Relaxed structures from a DFT study of C on Si's site next to interstitial N in Si (Fd-3m)

They can include metastable forms, forms that only their symmetry keeps from distorting, and reference structures, such as a clean host or a free molecule. Many lattices were held, and may come from another functional. Learned potentials proposed many of the starting structures, and made any amorphous part.

A supercell with the defect (1 C, 1 N and 63 Si atoms, charge +1), relaxed in r2SCAN:
65
Lattice="10.8884 0 0 0 0 10.8885 0 -10.8885 0" pbc="T T T"
Si 6.051 -10.326 0.478
Si 4.154 -1.803 0.451
Si 0.622 -10.172 0.64
N 2.465 -1.916 0.556
Si 3.407 -7.488 0.682
Si 8.824 -7.51 0.678
Si 0.623 -4.796 0.731
Si 6.219 -4.796 0.656
Si 8.859 -2.042 0.679
Si 1.841 -0.843 1.863
Si 4.756 -8.937 1.952
Si 10.207 -8.82 2.039
Si 2.055 -6.123 2.041
Si 4.958 -3.388 2.031
Si 7.477 -0.661 1.977
Si 7.494 -6.166 2.061
Si 10.144 -3.438 2.078
Si 3.38 -10.359 3.249
Si 8.846 -10.195 3.38
Si 0.703 -7.497 3.408
Si 6.098 -7.54 3.371
Si 3.42 -4.716 3.353
Si 0.623 -2.092 3.437
Si 6.223 -2.015 3.437
Si 8.824 -4.81 3.45
Si 2.067 -8.914 4.708
Si 7.492 -8.84 4.748
Si 4.76 -0.7 4.728
Si 4.767 -6.118 4.757
Si 10.24 -6.142 4.78
Si 2.056 -3.405 4.76
Si 7.495 -3.421 4.808
Si 10.203 -0.671 4.787
Si 6.108 -10.193 6.088
Si 3.395 -7.507 6.148
Si 8.852 -7.483 6.122
Si 0.703 -4.77 6.135
Si 3.408 -2.044 6.125
Si 0.737 -10.219 6.153
Si 6.097 -4.731 6.18
Si 8.825 -2.037 6.151
Si 4.777 -8.885 7.526
Si 10.248 -8.828 7.466
Si 7.491 -6.109 7.479
Si 10.208 -3.4 7.459
Si 7.457 -0.634 7.479
Si 2.064 -6.069 7.555
Si 4.755 -3.313 7.576
Si 2.129 -0.69 7.555
Si 8.837 -10.161 8.8
Si 6.107 -7.447 8.835
Si 8.846 -4.742 8.833
Si 0.624 -2.001 8.811
Si 0.736 -7.515 8.859
Si 3.628 -10.382 9.02
Si 3.379 -4.609 8.999
Si 6.05 -1.838 8.965
C 4.942 -0.61 10.138
Si 2.127 -8.918 10.217
Si 7.458 -8.838 10.163
Si 4.757 -6.088 10.229
Si 10.203 -6.148 10.199
Si 7.476 -3.34 10.189
Si 10.155 -0.643 10.169
Si 1.842 -3.223 10.371

A supercell with the defect (1 C, 1 N and 63 Si atoms, charge +1), relaxed in HSE06:
65
Lattice="10.8884 0 0 0 0 10.8885 0 -10.8885 0" pbc="T T T"
Si 4.157 -1.803 0.447
Si 6.048 -10.329 0.474
Si 0.622 -10.174 0.638
N 2.474 -1.916 0.556
Si 3.407 -7.489 0.682
Si 8.824 -7.512 0.678
Si 0.622 -4.796 0.732
Si 6.219 -4.797 0.655
Si 8.859 -2.042 0.68
Si 1.842 -0.845 1.86
Si 4.756 -8.938 1.951
Si 10.208 -8.822 2.039
Si 2.055 -6.123 2.041
Si 4.963 -3.391 2.034
Si 7.475 -0.662 1.976
Si 7.494 -6.168 2.061
Si 10.143 -3.439 2.079
Si 3.38 -10.36 3.248
Si 8.844 -10.195 3.379
Si 0.703 -7.497 3.409
Si 6.097 -7.541 3.371
Si 3.419 -4.716 3.354
Si 0.622 -2.092 3.436
Si 6.222 -2.015 3.438
Si 8.822 -4.811 3.451
Si 2.068 -8.914 4.708
Si 7.493 -8.84 4.747
Si 4.76 -0.699 4.728
Si 4.766 -6.118 4.757
Si 10.239 -6.141 4.779
Si 2.056 -3.404 4.761
Si 7.495 -3.421 4.81
Si 10.201 -0.67 4.787
Si 6.107 -10.193 6.088
Si 3.396 -7.508 6.149
Si 8.852 -7.484 6.123
Si 0.703 -4.77 6.135
Si 3.408 -2.044 6.126
Si 0.737 -10.219 6.153
Si 6.096 -4.731 6.181
Si 8.825 -2.037 6.152
Si 4.778 -8.885 7.526
Si 10.25 -8.827 7.466
Si 7.491 -6.109 7.478
Si 10.209 -3.4 7.46
Si 7.457 -0.634 7.479
Si 2.066 -6.068 7.555
Si 4.755 -3.311 7.577
Si 2.13 -0.689 7.555
Si 8.836 -10.16 8.8
Si 6.106 -7.447 8.835
Si 8.843 -4.74 8.833
Si 0.623 -1.999 8.812
Si 0.736 -7.515 8.859
Si 3.631 -10.383 9.021
Si 3.379 -4.608 9
Si 6.048 -1.835 8.968
C 4.94 -0.608 10.136
Si 2.129 -8.918 10.216
Si 7.457 -8.838 10.162
Si 4.757 -6.088 10.229
Si 10.201 -6.147 10.198
Si 7.474 -3.338 10.19
Si 10.153 -0.641 10.168
Si 1.842 -3.22 10.373

A supercell with the defect (1 C, 1 N and 63 Si atoms, charge +1), relaxed in PBEsol:
65
Lattice="10.8884 0 0 0 0 10.8885 0 -10.8885 0" pbc="T T T"
Si 6.041 -10.33 0.466
Si 4.158 -1.801 0.453
Si 0.623 -10.167 0.637
N 2.454 -1.91 0.55
Si 3.407 -7.489 0.682
Si 8.819 -7.509 0.677
Si 0.62 -4.803 0.733
Si 6.223 -4.795 0.653
Si 8.859 -2.041 0.678
Si 4.756 -8.942 1.947
Si 1.836 -0.845 1.865
Si 10.206 -8.816 2.039
Si 2.057 -6.125 2.043
Si 4.959 -3.391 2.034
Si 7.472 -0.658 1.968
Si 7.492 -6.167 2.066
Si 10.142 -3.439 2.079
Si 3.381 -10.37 3.24
Si 8.846 -10.197 3.376
Si 0.708 -7.501 3.41
Si 6.094 -7.546 3.369
Si 3.422 -4.718 3.354
Si 0.621 -2.094 3.444
Si 6.229 -2.013 3.437
Si 8.827 -4.816 3.456
Si 2.073 -8.921 4.704
Si 7.494 -8.841 4.745
Si 4.761 -0.702 4.726
Si 4.768 -6.121 4.759
Si 10.247 -6.146 4.784
Si 2.058 -3.408 4.762
Si 7.495 -3.425 4.81
Si 10.201 -0.668 4.79
Si 6.106 -10.191 6.086
Si 8.851 -7.484 6.122
Si 0.708 -4.773 6.139
Si 3.408 -2.044 6.124
Si 0.742 -10.22 6.155
Si 3.391 -7.508 6.15
Si 6.093 -4.729 6.183
Si 8.821 -2.035 6.151
Si 4.772 -8.886 7.527
Si 10.252 -8.825 7.464
Si 7.492 -6.106 7.477
Si 10.208 -3.4 7.455
Si 7.454 -0.633 7.479
Si 2.071 -6.064 7.565
Si 4.755 -3.308 7.581
Si 2.136 -0.687 7.558
Si 8.839 -10.158 8.799
Si 6.105 -7.444 8.832
Si 8.845 -4.738 8.833
Si 0.625 -1.998 8.806
Si 0.741 -7.517 8.861
Si 3.639 -10.389 9.025
Si 3.38 -4.6 9.01
Si 6.041 -1.828 8.971
C 4.943 -0.601 10.129
Si 2.135 -8.922 10.214
Si 7.454 -8.837 10.162
Si 10.202 -6.151 10.196
Si 4.758 -6.086 10.231
Si 7.471 -3.332 10.185
Si 10.155 -0.642 10.169
Si 1.837 -3.224 10.373

A supercell with the defect (1 C, 1 N and 63 Si atoms, charge +1), relaxed in RPBE:
65
Lattice="10.8884 0 0 0 0 10.8885 0 -10.8885 0" pbc="T T T"
Si 6.048 -10.325 0.474
Si 4.165 -1.804 0.454
Si 0.623 -10.168 0.639
N 2.46 -1.917 0.557
Si 3.408 -7.489 0.681
Si 8.822 -7.509 0.677
Si 0.62 -4.803 0.731
Si 6.221 -4.796 0.653
Si 8.86 -2.041 0.679
Si 1.838 -0.839 1.873
Si 4.756 -8.94 1.951
Si 10.206 -8.818 2.04
Si 2.057 -6.125 2.042
Si 4.961 -3.394 2.037
Si 7.474 -0.659 1.973
Si 7.492 -6.168 2.064
Si 10.143 -3.44 2.079
Si 3.379 -10.364 3.246
Si 8.845 -10.196 3.378
Si 0.707 -7.499 3.41
Si 6.093 -7.543 3.371
Si 3.42 -4.716 3.353
Si 0.619 -2.093 3.444
Si 6.226 -2.013 3.438
Si 8.825 -4.814 3.453
Si 2.072 -8.918 4.707
Si 7.493 -8.84 4.747
Si 4.76 -0.7 4.727
Si 4.765 -6.119 4.758
Si 10.244 -6.144 4.782
Si 2.057 -3.406 4.762
Si 7.494 -3.424 4.81
Si 10.2 -0.667 4.79
Si 6.106 -10.192 6.087
Si 3.392 -7.507 6.148
Si 8.851 -7.483 6.122
Si 0.706 -4.772 6.137
Si 3.408 -2.043 6.125
Si 0.74 -10.219 6.154
Si 6.092 -4.731 6.181
Si 8.823 -2.036 6.15
Si 4.773 -8.883 7.524
Si 10.251 -8.826 7.465
Si 7.491 -6.107 7.478
Si 10.208 -3.4 7.456
Si 7.456 -0.634 7.478
Si 2.07 -6.066 7.56
Si 4.755 -3.312 7.578
Si 2.132 -0.686 7.556
Si 8.838 -10.159 8.8
Si 6.106 -7.445 8.833
Si 8.845 -4.739 8.833
Si 0.625 -1.999 8.806
Si 0.739 -7.515 8.86
Si 3.631 -10.381 9.019
Si 3.379 -4.606 9.003
Si 6.048 -1.836 8.965
C 4.946 -0.6 10.128
Si 2.13 -8.919 10.213
Si 7.457 -8.836 10.162
Si 10.2 -6.15 10.195
Si 4.757 -6.088 10.229
Si 7.473 -3.336 10.186
Si 10.155 -0.643 10.17
Si 1.84 -3.232 10.367
